Relaxed structures: amorphous Mg46Si42La12 oxide

A learned potential made each cell by melting and quenching, and set its density. DFT then relaxed only the atoms.

A cell of the glass (La4Mg15O49Si14), relaxed in r2SCAN:
82
Lattice="10.197 0 0 0 10.197 0 0 0 10.197" pbc="T T T"
O 1.42 7.905 0.033
Si 8.547 4.298 0.275
La 4.861 4.821 0.258
O 5.832 9.568 0.279
Si 2.647 1.982 0.375
O 2.632 5.459 0.404
Mg 6.007 1.319 0.716
Mg 9.82 7.166 0.664
O 9.437 9.733 0.745
O 4.241 2.283 0.75
O 9.732 5.182 0.898
Si 2.38 6.982 0.976
O 3.838 7.688 1.036
O 7.575 3.55 1.297
O 1.751 2.588 1.614
Mg 5.536 8.221 1.774
Mg 1.301 4.637 1.878
O 1.564 6.657 2.33
Si 9.225 9.424 2.313
O 9.29 7.805 2.525
O 4.492 4.405 2.586
O 7.672 9.811 2.712
O 6.087 1.697 2.753
Mg 4.112 2.449 2.825
O 6.104 6.514 2.93
O 3.033 0.729 3.044
Mg 7.572 3.196 3.164
Mg 1.043 1.602 3.353
O 5.27 9.473 3.408
O 0.111 9.998 3.373
Si 6.532 0.365 3.589
Mg 7.954 6.881 3.626
Si 5.303 5.275 3.706
Mg 1.038 7.914 3.74
O 9.325 2.699 3.947
O 1.225 4.198 3.91
Si 3.688 9.761 3.917
O 2.973 8.36 4.129
O 8.974 5.369 4.184
O 6.362 4.209 4.41
Si 9.916 4.096 4.584
O 3.733 2.734 4.869
O 4.245 5.752 4.851
O 6.96 0.809 5.054
Mg 2.744 4.48 5.11
O 7.873 7.922 5.307
O 3.901 0.181 5.428
O 1.434 1.377 5.408
O 0.587 7.48 5.599
Si 2.996 1.512 5.704
Mg 3.917 7.483 5.719
La 9.474 0.202 6.239
O 9.919 4.256 6.195
Mg 9.229 6.226 6.164
La 6.064 2.715 6.27
Si 7.031 8.141 6.678
O 5.431 8.228 6.69
O 2.4 4.198 7.03
O 8.05 2.251 7.184
Si 1.135 7.582 7.168
O 3.488 1.772 7.259
O 2.761 7.501 7.293
O 7.494 6.676 7.439
O 7.689 9.32 7.583
O 0.68 9.055 7.675
Mg 0.612 4.439 7.919
O 0.288 6.366 7.862
Si 3.274 3.246 7.974
O 4.789 3.739 8.247
O 9.827 0.97 8.499
Si 8.618 2.001 8.685
La 4.088 8.773 9.022
Si 7.193 6.631 9.056
O 2.357 3.035 9.299
O 9.298 3.401 9.283
O 5.621 6.867 9.355
Mg 0.732 9.806 9.543
O 7.449 1.418 9.619
O 7.432 5.103 9.554
Mg 7.745 9.575 9.632
O 8.13 7.604 9.91
O 2.452 0.479 10.031

A cell of the glass (La4Mg15O47Si13), relaxed in r2SCAN:
79
Lattice="10.0629 0 0 0 10.0629 0 0 0 10.0629" pbc="T T T"
O 4.801 1.256 0.119
O 2.199 2.021 0.353
O 0.613 9.664 0.713
Si 9.502 5.465 0.798
O 8.651 6.808 0.898
Si 3.544 1.526 1.083
O 8.217 1.573 1.06
Mg 2.278 3.987 1.213
Si 4.634 6.108 1.223
Si 2.054 9.082 1.203
Mg 0.349 1.476 1.297
O 6.073 5.328 1.267
O 7.403 9.082 1.32
O 0.935 5.48 1.355
O 4.97 7.616 1.782
O 8.763 4.406 1.92
O 3.007 0.218 1.988
O 3.481 5.367 2.041
Mg 7.099 7.151 2.064
Si 7.882 0.316 2.152
O 3.978 2.586 2.248
O 0.865 2.952 2.45
La 6.447 3.283 2.382
O 2.09 8.016 2.375
O 9.237 0.268 2.999
O 6.635 0.943 2.974
Mg 1.857 6.207 3.037
Si 9.824 3.914 3.114
Mg 3.747 8.494 3.44
Mg 3.165 1.676 3.873
O 7.23 6.685 3.897
O 8.732 3.049 4.032
O 0.423 5.069 4.021
O 4.227 0.08 4.548
Mg 6.172 0.295 4.721
O 3.054 7.031 4.702
Mg 9.694 0.669 4.828
O 6.247 3.346 4.831
O 1.407 1.558 5.005
O 3.392 3.175 5.323
Si 7.741 2.968 5.386
Si 7.057 7.078 5.421
O 6.782 8.681 5.61
O 7.802 1.351 5.725
Mg 4.841 4.481 5.866
Mg 9.974 5.017 5.901
Si 2.111 2.545 6.121
O 6.071 6.059 6.228
Si 2.599 7.15 6.244
O 9.722 9.306 6.224
O 0.952 6.814 6.292
O 8.538 6.817 6.306
Mg 3.867 0.074 6.466
O 8.31 4.007 6.466
O 1.087 3.634 6.751
Si 9.77 7.803 6.801
O 2.794 8.589 6.944
O 3.299 5.939 7.128
Mg 7.384 9.879 7.096
O 2.684 1.512 7.284
O 5.484 0.394 7.524
O 4.852 4.113 7.988
La 7.171 5.394 8.349
O 9.918 7.977 8.388
La 1.196 10.043 8.434
Mg 5.301 2.148 8.47
Si 3.678 5.155 8.527
Mg 0.755 3.682 8.676
O 6.942 7.669 8.787
O 8.15 0.191 8.854
O 7.141 2.735 9.011
O 9.872 2.047 9.255
O 2.476 4.435 9.269
Si 8.288 1.699 9.44
O 9.38 4.868 9.35
O 4.37 6.218 9.61
La 5.281 8.936 9.568
Mg 8.567 8.398 9.799
O 2.845 8.9 9.86

A cell of the glass (La4Mg15O49Si14), relaxed in r2SCAN:
82
Lattice="10.197 0 0 0 10.197 0 0 0 10.197" pbc="T T T"
O 8.427 1.127 0.043
O 0.752 0.005 0.237
Mg 1.601 3.211 0.251
Si 6.261 7.604 0.284
O 9.4 4.835 0.509
O 7.105 6.256 0.609
O 1.752 7.354 0.58
Si 6.27 3.142 0.847
Mg 3.719 8.366 0.781
O 4.788 3.861 0.942
Mg 7.184 0.043 1.053
O 5.96 1.606 1.298
Mg 4.016 1.678 1.439
Si 8.146 5.302 1.434
O 2.02 4.842 1.482
O 5.671 8.343 1.629
Si 1.474 0.208 1.707
O 3.078 10.071 1.746
O 7.324 3.924 1.815
Si 1.987 6.423 1.933
O 1.362 1.836 2.107
O 3.534 6.786 2.311
Mg 3.926 4.652 2.508
O 8.601 6.027 2.789
O 8.069 9.95 2.827
O 0.885 9.478 2.862
O 3.529 2.778 3.181
O 0.952 6.566 3.158
Mg 5.11 7.369 3.329
Si 1.982 2.38 3.609
Mg 10.02 4.953 3.776
La 9.408 8.121 3.78
Si 7.927 0.525 4.233
O 8.038 2.134 4.201
O 1.095 3.556 4.227
O 4.931 5.361 4.187
Mg 2.478 9.465 4.193
O 6.655 7.711 4.635
O 2.186 1.17 4.67
O 4.343 8.885 4.669
O 6.397 0.232 4.845
O 8.563 4.614 5.156
Si 5.83 8.935 5.346
O 8.942 9.975 5.261
O 2.894 6.473 5.363
La 4.788 2.053 5.51
O 1.244 8.64 5.52
Si 8.174 3.082 5.57
Si 4.146 5.462 5.614
Mg 7.001 5.955 5.721
O 6.668 3.171 6.196
O 3.572 4.036 6.192
Si 1.803 7.298 6.243
O 0.516 6.246 6.317
Mg 0.247 0.383 6.442
O 9.345 2.328 6.439
O 5.179 5.977 6.769
O 8.208 7.055 6.925
La 1.099 3.514 6.982
O 5.917 8.937 6.959
Si 9.518 6.32 7.508
O 1.852 1.106 7.561
O 4.362 1.754 7.745
O 2.466 7.632 7.662
Mg 7.86 8.818 7.935
O 9.407 4.783 7.977
Mg 4.375 8.15 7.984
O 9.651 9.994 8.23
Si 3.142 1.008 8.57
La 4.508 4.236 8.668
O 10.126 7.194 8.719
O 2.103 4.487 8.904
Mg 1.315 8.593 9.075
O 3.38 9.645 9.065
O 0.171 2.375 9.261
Mg 8.673 3.481 9.307
Si 9.791 0.85 9.493
O 6.7 3.423 9.499
O 4.91 7.217 9.635
Mg 0.784 5.767 9.791
O 7.174 8.735 9.773
O 3.04 1.956 9.924

A cell of the glass (La4Mg15O49Si14), relaxed in r2SCAN:
82
Lattice="10.197 0 0 0 10.197 0 0 0 10.197" pbc="T T T"
O 3.98 7.835 0.256
O 1.18 0.518 0.397
O 3.07 4.445 0.497
O 9.277 2.244 0.62
Si 7.703 9.504 0.579
O 6.943 0.646 1.021
O 6.948 5.296 0.985
Mg 2.829 9.49 1.015
O 9.258 9.745 1.227
Si 10.12 1.039 1.271
Mg 7.327 2.572 1.264
O 6.958 8.324 1.402
O 4.294 0.354 1.802
La 5.14 6.626 1.751
O 5.487 2.888 1.887
Si 2.691 4.126 2.063
O 2.853 2.497 2.243
Si 4.377 1.848 2.39
O 1.205 4.524 2.547
La 8.951 5.545 2.549
Mg 5.987 9.741 2.595
O 2.234 8.843 2.785
O 0.093 1.171 2.879
O 10.116 7.512 2.92
O 8.01 3.423 3.048
O 3.758 4.931 3.003
Mg 9.354 9.511 3.29
O 5.246 8.162 3.646
Si 1.269 7.97 3.724
O 6.869 6.189 3.817
O 4.61 1.721 4.005
Mg 9.548 2.688 4.045
O 7.539 10.034 3.968
La 5.904 3.834 4.251
Mg 1.814 4.906 4.499
La 2.296 0.773 4.585
O 1.974 6.867 4.706
Si 6.039 7.267 4.739
O 10.044 4.531 4.811
O 0.563 9.072 4.753
O 0.093 1.628 5.518
Si 7.242 9.932 5.549
O 2.772 3.544 5.572
O 5.022 6.394 5.657
O 8.845 6.642 5.846
O 3.41 9.543 5.791
Mg 3.398 7.628 5.891
O 6.676 8.382 5.865
O 7.739 4.113 5.961
Si 9.048 5.066 5.999
O 6.381 0.878 6.279
Mg 9.907 8.176 6.283
O 8.691 9.831 6.351
O 5.214 3.627 6.732
Si 9.642 0.959 6.819
Si 3.626 3.238 6.891
Mg 4.635 0.227 6.998
Mg 7.016 2.83 7.303
O 3.431 1.74 7.461
O 9.79 4.898 7.519
Mg 4.894 5.654 7.513
O 8.725 1.95 7.659
O 0.526 0.249 7.769
O 3.577 7.152 7.832
O 3.305 4.376 8.092
O 0.033 7.598 8.143
Mg 6.87 8.151 8.098
O 5.207 9.104 8.356
Si 10.122 6.079 8.619
O 6.488 6.225 8.637
Mg 2.013 1.109 8.769
Si 3.854 8.347 8.897
Mg 9.472 3.073 9.035
O 1.312 3.011 9.118
O 7.467 3.735 9.137
O 2.707 9.471 9.093
Si 2.21 4.324 9.317
O 1.295 5.658 9.347
O 8.126 9.126 9.256
Mg 0.024 9.262 9.257
Si 7.377 5.275 9.624
O 8.949 5.857 9.757

A cell of the glass (La4Mg15O47Si13), relaxed in r2SCAN:
79
Lattice="10.0629 0 0 0 10.0629 0 0 0 10.0629" pbc="T T T"
Mg 7.262 4.054 0.117
O 7.931 7.98 0.201
O 5.359 8.58 0.184
O 0.946 4.827 0.532
O 8.46 0.429 0.565
Si 6.411 7.421 0.623
O 0.373 8.559 0.819
Mg 6.544 1.262 1.022
O 4.723 2.528 1.016
O 2.834 0.109 1.085
Si 8.918 9.033 1.081
O 0.833 1.964 1.216
Mg 2.183 5.927 1.521
Mg 9.774 3.535 1.646
O 7.572 2.97 1.736
Mg 4.445 9.186 1.936
Si 1.83 1.001 2.044
O 3.491 4.581 2.173
O 6.172 7.337 2.218
Si 4.039 3.062 2.366
O 6.006 0.239 2.684
O 8.782 8.703 2.664
Mg 0.719 8.142 2.844
O 2.876 2.014 2.91
O 3.052 7.835 2.852
O 0.818 6.133 3.069
O 1.108 0.098 3.162
Mg 7.083 8.858 3.527
O 5.057 3.144 3.645
O 9.504 3.927 3.599
La 5.12 5.705 3.557
La 7.406 2.554 4.031
Si 0.157 5.237 4.237
Si 2.993 8.002 4.504
O 6.947 4.796 4.835
O 6.727 7.383 4.844
Mg 0.33 9.968 4.928
O 1.415 8.137 4.988
O 3.981 9.224 4.985
O 3.846 6.735 5.113
O 8.363 0.197 5.192
O 9.183 6.19 5.154
La 3.872 1.542 5.335
O 1.212 4.741 5.397
Si 7.578 6.138 5.503
O 1.583 0.784 6.086
Mg 5.247 7.962 6.107
O 6.016 1.982 6.313
O 3.221 3.488 6.613
Si 2.023 4.54 6.776
Si 8.003 9.841 6.75
Mg 0.74 7.447 6.915
O 6.509 9.242 7.035
O 7.244 6.227 7.082
O 9.092 8.702 7.201
O 2.305 6.095 7.318
Si 1.987 0.263 7.555
O 3.616 0.582 7.708
O 8.121 1.205 7.685
Si 6.63 2.016 7.823
O 4.594 7.343 7.897
O 1.786 8.772 7.926
O 1.179 3.932 8.063
Mg 5.85 5.355 8.145
O 6.622 3.542 8.383
O 9.824 6.105 8.447
Mg 8.306 7.275 8.385
Mg 5.155 9.471 8.5
Si 3.406 6.432 8.56
O 1.332 1.137 8.746
O 4.036 4.952 8.836
O 5.856 1.214 9.031
La 3.387 2.623 9.117
Si 0.208 4.728 9.161
Mg 9.67 1.588 9.537
O 9.125 3.616 9.599
O 2.767 7.016 9.927
Mg 1.958 8.818 9.9
O 6.523 5.953 9.963

A cell of the glass (La4Mg15O49Si14), relaxed in r2SCAN:
82
Lattice="10.197 0 0 0 10.197 0 0 0 10.197" pbc="T T T"
O 7.347 2.531 0.001
O 1.922 2.861 0.102
Si 5.723 2.4 0.199
Si 5.154 7.254 0.574
O 5.264 8.881 0.623
O 5.501 0.936 0.81
Mg 8.685 1.141 0.773
O 6.583 6.568 0.824
O 0.426 0.692 0.993
O 2.948 0.573 1.136
O 5.19 3.643 1.083
Si 1.715 1.633 1.199
La 1.553 8.718 1.425
La 7.535 4.439 1.52
La 3.041 4.76 1.477
O 3.944 6.985 1.658
Mg 8.055 7.885 1.682
O 7.679 9.905 1.692
Si 6.041 9.824 1.855
O 8.941 2.524 2.314
O 1.981 2.429 2.594
O 0.953 5.328 2.645
O 10.022 7.815 2.709
O 6.334 8.3 2.89
O 5.5 0.42 3.212
Mg 3.584 1.055 3.193
O 8.533 5.826 3.166
Si 10.081 6.328 3.375
Mg 4.829 7.125 3.442
O 2.624 9.421 3.441
O 4.377 5.195 3.519
Mg 1 3.636 3.778
Si 8.531 2.461 3.876
O 7.183 3.458 4.016
Mg 7.353 9.49 4.139
O 4.243 2.637 4.241
O 7.978 1.079 4.471
Mg 6.026 1.896 4.496
Si 3.933 4.154 4.685
O 9.629 3.241 4.792
O 2.342 4.305 4.997
O 0.155 6.277 4.996
O 3.864 7.672 5.047
Si 2.959 9.011 4.969
O 8.356 8.18 5.446
O 3.834 0.115 5.515
La 8.1 5.062 5.566
O 1.661 8.977 5.911
O 6.238 9.328 5.911
Mg 0.014 8.003 5.957
O 4.7 4.518 6.092
O 6.38 6.686 6.319
O 5.74 1.589 6.522
Mg 4.451 6.456 6.517
Si 7.135 8.088 6.505
Si 5.076 0.095 6.582
Mg 1.604 5.07 6.647
Mg 4.354 3.016 7.31
O 9.988 5.301 7.547
O 2.694 6.574 7.472
O 7.963 3.598 7.576
O 2.502 3.631 7.797
Mg 1.695 9.552 7.788
O 10.127 8.612 7.883
O 7.566 8.233 8.049
O 4.687 9.704 7.974
Mg 7.2 1.844 8.186
O 2.184 1.073 8.428
Si 9.263 4.08 8.416
O 0.071 2.793 8.493
Si 1.677 2.563 8.667
Si 8.82 8.977 8.818
O 5.127 2.339 8.915
O 8.428 0.329 9.006
Si 2.851 7.039 9.008
Mg 10.072 6.461 9.323
O 2.584 8.621 9.321
O 4.43 6.689 9.386
Mg 4.053 0.059 9.694
O 9.059 4.827 9.847
O 1.772 6.298 9.995
O 9.186 8.076 10.16
